Relaxed point defects in Ba3Sc4O9 (R-3m)

Each is one defect in a periodic cell, named by the atoms that it adds and removes. Nearby atoms may have rearranged, and its site needn't be the most stable one. Unless it was free, the lattice is the bulk crystal's, which may come from another functional.

One interstitial I atom (Ba12IO36Sc16, charge -1), loosely relaxed in r2SCAN:
65
Lattice="-5.789 -3.3423 7.9385 0 6.6846 7.9385 -5.789 3.3423 -7.9385" pbc="T T T"
Sc -5.749 3.435 -4.25
O -5.842 1.758 -2.729
O -7.116 4.227 -2.729
O -4.402 4.199 -2.627
Ba -8.743 1.766 -2.223
Ba -5.762 6.702 -2.212
Ba -2.943 1.688 -2.082
Sc -5.832 3.392 -1.251
O -8.794 0.136 -0.186
O -7.448 2.757 -0.215
O -5.781 5.137 -0.116
O -2.93 0.01 0.02
O -4.425 2.566 0.009
O -1.584 2.624 0.1
Sc -8.827 1.831 1.075
Sc -5.795 6.842 1.064
Sc -2.998 1.655 1.271
I -6.468 0.898 1.959
Ba -5.726 3.813 2.037
O -1.331 1.032 2.515
O -7.197 5.99 2.509
O -4.359 6.021 2.508
O -5.787 8.399 2.514
O -9.998 0.927 2.576
O -8.462 3.232 2.631
O -3.082 3.29 2.688
O -3.906 0.495 2.977
Sc -8.665 4.973 3.69
Sc -2.908 5.07 3.738
O -7.838 -0.478 3.946
Sc -5.795 6.782 3.968
Sc -5.74 -0.292 4.154
Sc -8.635 1.511 4.216
Sc -2.895 1.675 4.237
O -7.229 5.794 5.149
O -10.017 5.85 5.193
O -4.269 5.892 5.151
O -8.767 3.412 5.291
O -1.492 5.769 5.287
O -2.943 3.432 5.351
O -4.359 0.819 5.542
O -5.779 -1.716 5.608
O -7.077 1.158 5.576
Ba -5.782 3.323 5.769
Sc -8.71 5.073 6.633
Sc -2.868 5.031 6.689
Sc -5.894 0.121 6.886
Ba -5.735 6.575 7.207
Ba -8.688 1.756 7.822
O -10.19 4.28 7.779
Ba -2.962 1.762 7.9
O -4.37 4.242 7.896
O -1.454 4.239 7.851
O -7.216 4.286 7.878
Ba -5.842 -3.228 7.955
O -5.83 1.766 8.041
O -4.495 -0.703 8.057
Sc -5.785 3.428 9.166
Ba -8.727 5.019 9.948
Ba -2.902 5 10.026
Ba -5.897 0.074 10.114
O -4.386 2.368 10.465
O -7.21 2.576 10.548
O -5.483 4.793 10.811
Sc -5.782 3.288 12.136

One interstitial I atom (Ba12IO36Sc16, charge +1), loosely relaxed in r2SCAN:
65
Lattice="-5.789 -3.3423 7.9385 0 6.6846 7.9385 -5.789 3.3423 -7.9385" pbc="T T T"
Sc -5.778 3.44 -4.227
O -5.723 1.877 -2.697
O -4.414 4.315 -2.73
O -7.23 4.179 -2.482
Ba -8.681 1.764 -2.201
Ba -5.884 6.714 -2.188
Ba -2.921 1.76 -2.098
Sc -5.741 3.368 -1.218
O -1.393 2.259 -0.06
O -10.067 2.512 -0.069
O -7.196 2.496 -0.082
Ba -8.673 4.975 -0.051
O -4.289 2.42 -0.04
O -5.682 5.057 -0.009
O -7.201 7.443 -0.039
Sc -8.602 1.629 1.095
Sc -2.822 1.467 1.209
Sc -5.726 6.749 1.209
Ba -6.019 3.472 2.022
I -2.634 4.125 2.219
O -7.112 0.949 2.537
O -8.653 3.285 2.526
O -6.05 8.45 2.547
O -9.951 0.788 2.557
O -7.131 5.833 2.604
O -3.808 2.578 2.691
O -1.335 1.303 2.763
O -4.363 6.397 2.923
O -3.853 0.18 3.064
Sc -8.683 5.018 3.736
Sc -5.718 -0.078 3.755
Sc -8.61 1.665 4.014
Sc -5.888 6.859 4.19
Sc -2.921 1.585 4.31
Sc -3.036 5.556 4.266
O -7.253 0.694 5.248
O -8.539 3.437 5.169
O -2.9 3.608 5.225
O -7.429 6.01 5.239
O -5.612 -1.582 5.256
O -10.173 5.726 5.289
O -4.465 1.017 5.504
O -1.536 6.094 5.494
O -4.475 5.935 5.603
Ba -5.724 3.366 5.748
Sc -5.819 -0.02 6.737
Sc -8.679 5.079 6.658
Sc -2.914 4.942 6.908
Ba -8.722 1.84 7.273
O -7.212 4.204 7.826
Ba -11.54 6.65 7.848
O -8.664 6.703 7.849
O -4.339 3.992 7.939
O -10.097 4.189 7.897
Ba -5.788 6.671 7.912
O -5.993 1.599 7.979
O -2.952 6.526 8.105
Sc -5.868 3.296 9.104
Ba -5.446 -0.1 10.007
Ba -8.629 5.079 9.991
Ba -2.932 4.743 10.098
O -5.89 4.928 10.513
O -4.447 2.486 10.561
O -7.279 2.704 10.653
Sc -5.777 3.382 12.11

One interstitial I atom (Ba12IO36Sc16, charge +3), loosely relaxed in r2SCAN:
65
Lattice="-5.789 -3.3423 7.9385 0 6.6846 7.9385 -5.789 3.3423 -7.9385" pbc="T T T"
Ba -6.207 3.102 -7.166
Sc -5.606 3.44 -4.022
Ba -8.017 2.062 -2.74
O -5.508 1.773 -2.534
O -4.288 4.247 -2.55
O -7.026 4.334 -2.506
Ba -2.834 1.627 -2.056
Ba -5.789 6.718 -2.051
I -10.216 0.7 -1.368
Sc -5.653 3.407 -1.105
O -10.192 2.347 -0.06
O -7.24 2.483 -0.116
Ba -8.628 4.987 -0.096
O -1.437 2.496 0.041
O -4.321 7.505 0.032
O -2.951 -0.027 0.073
O -4.318 2.517 0.102
O -5.724 5.002 0.115
O -7.272 7.461 0.075
Ba -2.895 4.984 0.158
Sc -8.583 1.689 1.201
Sc -2.93 1.687 1.27
Sc -5.776 6.632 1.272
Ba -5.79 3.329 2.169
O -7.199 0.907 2.539
O -8.718 3.273 2.533
O -9.987 0.802 2.673
O -4.21 0.776 2.679
O -2.982 3.279 2.677
O -7.109 5.778 2.678
O -4.335 5.969 2.683
O -1.438 0.944 2.814
O -5.92 8.29 2.822
Sc -5.751 0.004 3.699
Sc -8.633 4.987 3.703
Sc -2.908 5.001 3.803
Sc -8.624 1.664 4.17
Sc -2.86 1.744 4.215
Sc -5.725 6.661 4.216
O -7.136 0.721 5.237
O -8.542 3.427 5.227
O -5.75 -1.679 5.272
O -10.143 5.729 5.264
O -1.544 5.85 5.257
O -4.334 0.791 5.358
O -2.853 3.414 5.36
O -4.326 5.732 5.363
O -7.331 5.958 5.355
Ba -5.7 3.335 5.789
Sc -5.844 0.081 6.712
Sc -8.59 4.851 6.71
Sc -2.886 5.007 6.745
Ba -5.769 6.703 7.833
O -5.755 1.634 7.927
O -4.358 4.135 7.912
O -7.214 4.152 7.924
O -8.778 6.627 7.922
Sc -5.791 3.299 9.079
Ba -3.111 4.86 10.007
Ba -5.775 -0.024 10.073
Ba -8.674 4.99 10.073
O -7.187 2.433 10.498
O -4.404 2.509 10.566
O -5.885 4.901 10.578
Sc -5.906 3.241 11.929

One interstitial I atom (Ba12IO36Sc16, atomic moments summing to 0.9 μB), loosely relaxed in r2SCAN:
65
Lattice="-5.789 -3.3423 7.9385 0 6.6846 7.9385 -5.789 3.3423 -7.9385" pbc="T T T"
Sc -5.842 3.44 -4.248
O -5.813 1.882 -2.733
O -4.38 4.25 -2.725
O -7.173 4.284 -2.506
Ba -8.654 1.736 -2.165
Ba -2.878 1.774 -2.185
Ba -5.827 6.731 -2.175
Sc -5.739 3.374 -1.229
O -4.333 2.325 -0.156
O -8.7 0.034 -0.068
O -1.42 2.328 -0.129
O -7.229 2.525 -0.066
O -7.174 7.403 -0.067
O -5.638 5.014 0.028
Sc -2.833 1.495 1.097
Sc -8.696 1.666 1.107
Sc -5.678 6.716 1.212
Ba -6.067 3.323 2.056
I -2.987 3.949 2.131
O -10.069 0.869 2.543
O -7.275 0.912 2.542
O -8.721 3.325 2.521
O -6.008 8.463 2.495
O -4.373 1.327 2.646
O -7.075 5.799 2.625
O -1.436 1.246 2.689
O -4.288 6.471 2.91
Sc -5.669 0.009 3.703
Sc -8.678 5.04 3.743
O -3.556 -0.286 3.751
Sc -8.661 1.69 4.008
Sc -2.867 5.574 4.137
Sc -5.827 6.841 4.19
Sc -2.9 1.633 4.308
O -5.708 -1.471 5.234
O -7.193 0.84 5.221
O -8.607 3.465 5.163
O -2.787 3.636 5.155
O -10.103 5.82 5.299
O -7.349 5.966 5.271
O -4.366 5.97 5.536
O -1.444 6.069 5.548
O -4.403 1.216 5.653
Ba -5.73 3.447 5.746
Sc -5.796 0.078 6.711
Sc -8.672 5.102 6.666
Sc -2.878 4.953 6.827
Ba -8.657 1.867 7.294
O -7.216 4.229 7.842
O -4.34 -0.792 7.892
Ba -2.889 1.646 7.891
O -4.332 4.01 7.879
O -10.09 4.198 7.883
Ba -11.561 6.672 7.894
Ba -5.77 6.684 7.915
O -6.016 1.654 8.032
O -2.911 6.498 8.1
Sc -5.859 3.364 9.142
Ba -5.616 0.001 10.017
Ba -2.869 4.71 10.034
Ba -8.618 5.135 9.993
O -5.725 5.121 10.373
O -4.424 2.531 10.561
O -7.187 2.968 10.82
Sc -5.725 3.474 12.143

One interstitial I atom (Ba12IO36Sc16, charge +2, atomic moments summing to 0.8 μB), loosely relaxed in r2SCAN:
65
Lattice="-5.789 -3.3423 7.9385 0 6.6846 7.9385 -5.789 3.3423 -7.9385" pbc="T T T"
Ba -6.007 3.09 -7.112
Sc -5.648 3.376 -3.962
O -5.559 1.746 -2.503
O -4.225 4.146 -2.516
O -7.008 4.265 -2.51
Ba -8.092 1.912 -2.209
Ba -2.915 1.599 -2.012
Ba -5.778 6.669 -2.041
Sc -5.605 3.398 -1.068
O -9.161 0.174 -0.298
Ba -8.621 5.052 0.021
Ba -5.667 0.022 0.06
O -2.853 -0.03 0.088
O -7.119 2.442 0.055
O -4.224 2.568 0.123
O -5.729 4.997 0.112
O -7.205 7.487 0.092
O -4.284 7.502 0.095
Sc -8.691 1.706 1.194
Sc -2.833 1.684 1.287
Sc -5.741 6.605 1.303
Ba -5.766 3.293 2.191
O -7.336 0.681 2.489
O -4.33 0.965 2.607
O -10.095 0.911 2.701
O -8.544 3.225 2.652
O -2.715 3.225 2.707
O -4.403 5.765 2.702
O -7.172 5.871 2.656
O -1.534 0.71 2.822
O -5.681 8.24 2.834
Sc -5.773 0.002 3.665
Sc -8.634 4.964 3.716
Sc -2.9 4.924 3.809
Sc -2.862 1.626 4.235
Sc -8.606 1.677 4.195
Sc -5.713 6.66 4.24
O -6.31 -1.698 4.962
O -10.179 5.486 5.1
O -4.257 0.457 5.237
O -6.968 0.973 5.188
O -1.461 5.603 5.165
O -8.606 3.403 5.343
O -7.321 5.918 5.333
O -3.02 3.312 5.39
O -4.236 5.828 5.385
Ba -5.784 3.462 5.773
I -4.979 -2.513 6.246
Sc -5.761 0.154 6.739
Sc -8.705 4.992 6.706
Sc -2.827 4.989 6.759
O -5.848 1.779 7.818
O -4.296 4.184 7.911
O -7.215 4.401 7.941
O -7.145 -0.821 7.962
Ba -8.64 1.692 8.015
O -4.251 -0.549 8.054
Sc -5.766 3.403 9.013
Ba -5.752 0.017 10.086
Ba -2.984 4.91 10.131
Ba -8.639 4.973 10.12
O -4.398 2.429 10.427
O -7.263 2.545 10.413
O -5.64 4.912 10.471
Sc -5.907 3.132 11.784

One interstitial I atom (Ba12IO36Sc16, charge +4, atomic moments summing to 0.8 μB), loosely relaxed in r2SCAN:
65
Lattice="-5.789 -3.3423 7.9385 0 6.6846 7.9385 -5.789 3.3423 -7.9385" pbc="T T T"
Ba -6.269 3.06 -7.068
Sc -5.644 3.416 -3.995
O -4.3 4.235 -2.57
O -5.54 1.761 -2.508
Ba -8.071 2.005 -2.451
O -7.046 4.288 -2.5
Ba -2.84 1.626 -2.055
Ba -5.789 6.714 -2.047
I -10.392 0.618 -1.34
Sc -5.621 3.419 -1.1
O -10.135 2.302 -0.23
Ba -8.611 5.022 -0.056
O -7.2 2.506 -0.048
O -2.957 -0.03 0.091
O -4.272 2.545 0.088
O -5.688 5.024 0.1
O -7.279 7.449 0.102
Ba -2.883 4.994 0.165
Sc -8.583 1.698 1.213
Sc -2.913 1.699 1.274
Sc -5.76 6.632 1.28
Ba -5.773 3.323 2.174
O -7.235 0.872 2.511
O -8.74 3.269 2.505
O -10.021 0.795 2.642
O -4.259 0.823 2.631
O -7.106 5.749 2.641
O -2.947 3.292 2.677
O -4.319 5.978 2.687
O -1.463 0.939 2.831
O -5.934 8.269 2.857
Sc -5.755 0.029 3.677
Sc -8.611 4.974 3.681
Sc -2.902 5.002 3.82
Sc -8.648 1.651 4.155
Sc -2.863 1.73 4.216
Sc -5.726 6.658 4.224
O -7.153 0.695 5.209
O -8.595 3.425 5.207
O -5.665 -1.699 5.274
O -4.354 0.786 5.311
O -10.116 5.823 5.284
O -7.324 5.914 5.314
O -1.5 5.852 5.267
O -2.848 3.405 5.374
O -4.305 5.746 5.378
Ba -5.679 3.362 5.768
Sc -5.849 0.116 6.679
Sc -8.571 4.845 6.68
Sc -2.869 5.007 6.766
O -8.809 6.715 7.736
O -5.73 1.638 7.915
O -4.342 4.148 7.94
O -7.203 4.186 7.919
Ba -5.721 6.703 7.878
O -7.167 -0.88 7.962
O -10.116 4.232 7.957
Sc -5.785 3.304 9.06
Ba -5.781 -0.034 10.056
Ba -3.096 4.874 10.102
Ba -8.683 4.997 10.053
O -7.192 2.44 10.485
O -4.409 2.496 10.58
O -5.886 4.906 10.585
Sc -5.916 3.237 11.874

One interstitial I atom (Ba33IO99Sc44, charge +5), relaxed in r2SCAN:
177
Lattice="-8.6835 -8.3557 7.9385 -11.578 3.3423 -7.9385 2.8945 -15.0403 0" pbc="T T T"
Sc -8.798 -5.096 -6.742
Sc -11.586 -0.013 -6.71
Ba -8.716 -8.408 -5.861
Ba -11.61 -3.356 -5.807
Ba -8.777 1.69 -5.82
O -10.204 -10.881 -5.427
O -11.565 -8.419 -5.436
O -8.653 -13.442 -5.301
O -7.199 -10.823 -5.335
O -5.734 -8.45 -5.297
O -13.136 -5.856 -5.288
O -7.346 -5.934 -5.296
O -10.121 -5.84 -5.335
O -8.791 -3.417 -5.291
O -12.996 -0.796 -5.3
O -10.201 -0.826 -5.297
O -7.206 -0.767 -5.259
Sc -8.678 -11.697 -4.229
Sc -11.612 -6.688 -4.236
Sc -5.768 -6.746 -4.153
Sc -14.48 -1.665 -4.153
Sc -8.744 -1.647 -4.126
Sc -11.598 -10.032 -3.991
Sc -5.759 -10.058 -3.773
Sc -14.496 -4.999 -3.76
Sc -11.592 -0.002 -3.758
Sc -8.746 -5.026 -3.726
Sc -5.875 0.016 -3.652
O -10.01 -10.861 -2.82
O -11.697 -8.24 -2.829
O -4.224 -0.782 -2.713
O -12.974 -15.873 -2.595
O -10.182 -15.897 -2.607
O -8.755 -13.323 -2.601
O -3.036 -13.318 -2.607
O -7.23 -10.959 -2.644
O -13.023 -10.908 -2.595
O -4.249 -10.835 -2.644
O -5.786 -8.292 -2.619
O -15.939 -5.927 -2.609
O -10.206 -5.871 -2.645
O -4.384 -5.869 -2.572
O -13.002 -5.82 -2.592
O -7.155 -5.826 -2.636
O -14.512 -3.281 -2.6
O -8.667 -3.28 -2.627
O -7.281 -0.889 -2.563
O -10.08 -0.839 -2.603
O -14.428 -13.315 -2.471
O -15.837 -10.822 -2.481
Ba -8.408 -8.205 -2.206
Ba -11.518 -13.376 -2.115
Ba -5.782 -13.38 -2.087
Ba -2.897 -8.38 -2.088
Ba -14.464 -8.287 -2.134
Ba -17.373 -3.352 -2.117
Ba -11.593 -3.287 -2.116
Ba -5.796 -3.339 -2.024
Sc -11.595 -16.712 -1.218
Sc -14.548 -11.735 -1.239
Sc -8.602 -11.728 -1.248
Sc -2.927 -11.694 -1.205
Sc -17.384 -6.693 -1.227
Sc -11.598 -6.561 -1.246
Sc -5.736 -6.642 -1.16
Sc -8.676 -1.678 -1.167
Sc -2.882 -1.683 -1.107
Ba -11.005 -9.644 -0.952
O 1.44 -12.56 -0.075
O -8.571 -9.977 -0.101
O -10.048 -7.417 -0.099
Ba -14.491 -4.946 -0.088
O -13.023 -17.553 0.014
O -15.91 -17.546 -0.009
O -10.146 -17.511 0.005
O -7.255 -17.533 0.005
O -17.383 -15.057 -0.025
Ba -14.532 -15.139 -0.005
Ba -8.623 -15.082 -0.033
O -0.029 -15.054 -0.033
O -11.632 -14.993 -0.01
O -5.792 -15.045 0.042
O -7.278 -12.573 0.02
O -1.478 -12.562 -0.048
O -4.369 -12.523 0.028
O -10.27 -12.361 0.022
Ba -0.043 -10.056 -0.046
Ba -17.477 -10.048 0.011
Ba -5.76 -10.007 0.029
O -2.899 -10.032 0.01
O -15.91 -7.602 -0.003
O -12.972 -7.645 0.014
O -18.815 -7.535 0.006
O -7.206 -7.485 0.014
O -4.332 -7.507 0.022
O -1.446 -7.541 0.029
O -17.35 -5.04 -0.005
O -11.626 -4.985 -0.01
O -5.77 -4.989 0.043
O 0.007 -5.029 0.012
O -4.347 -2.491 0.023
O -1.454 -2.516 0.023
Ba -2.918 -15.02 0.089
O -15.9 -12.513 0.09
Ba -8.668 -4.98 0.054
O -7.234 -2.494 0.054
Ba -2.884 -5.041 0.15
O -14.198 -10.151 0.341
O -13.041 -12.305 0.412
Sc -0.002 -13.364 1.103
Sc -14.48 -18.415 1.207
Sc -8.7 -18.351 1.221
Sc -5.795 -13.372 1.249
I -12.537 -10.641 1.233
Sc -2.904 -8.363 1.231
Sc -8.664 -8.328 1.176
Sc -11.471 -13.544 1.281
Sc -14.55 -8.211 1.264
Sc -5.791 -3.337 1.273
Ba -11.602 -16.827 2.131
Ba -5.804 -16.713 2.148
Ba 0.014 -16.707 2.143
Ba -8.625 -11.651 2.08
Ba -2.904 -11.683 2.105
Ba -5.785 -6.681 2.142
Ba -11.512 -6.622 2.063
Ba -14.977 -11.978 2.437
O -13.075 -19.296 2.611
O -10.105 -19.167 2.625
O -7.292 -19.192 2.6
O -8.715 -16.731 2.621
O -1.429 -14.168 2.601
O -11.841 -11.697 2.627
O -5.814 -11.749 2.637
O -13.179 -9.553 2.62
O -10.2 -9.197 2.59
O -7.338 -9.182 2.621
O -4.345 -9.127 2.633
O -8.712 -6.751 2.606
O -2.884 -6.728 2.64
O -7.187 -4.145 2.647
O -2.882 -16.758 2.733
O -12.928 -14.219 2.684
O -7.179 -14.174 2.662
O -4.39 -14.17 2.72
O -10.123 -13.992 2.688
O -14.228 -6.843 2.705
O -4.391 -4.147 2.658
Sc -11.556 -20.065 3.778
Sc -5.789 -20.047 3.753
Sc -8.658 -15.038 3.79
Sc -2.871 -15.019 3.788
Sc -5.801 -10.024 3.763
Sc -11.454 -9.965 4.023
Sc -8.689 -18.386 4.169
Sc -2.886 -18.382 4.221
Sc -5.799 -13.36 4.205
Sc -8.649 -8.338 4.161
Sc -11.584 -13.453 4.293
O -11.483 -11.63 5.248
O -10.16 -19.304 5.306
O -7.178 -19.247 5.282
O -4.381 -19.227 5.331
O -8.663 -16.676 5.317
O -10.109 -14.308 5.337
O -7.283 -14.241 5.34
O -5.81 -11.646 5.321
O -7.165 -9.194 5.306
O -8.647 -6.628 5.279
O -10.119 -9.214 5.36
Ba -8.699 -21.693 5.78
Ba -5.838 -16.746 5.829
Ba -8.661 -11.735 5.841
Sc -5.79 -20.071 6.692
Sc -8.71 -15.073 6.744
O -7.245 -15.897 7.928
Ba -8.686 -8.356 7.89
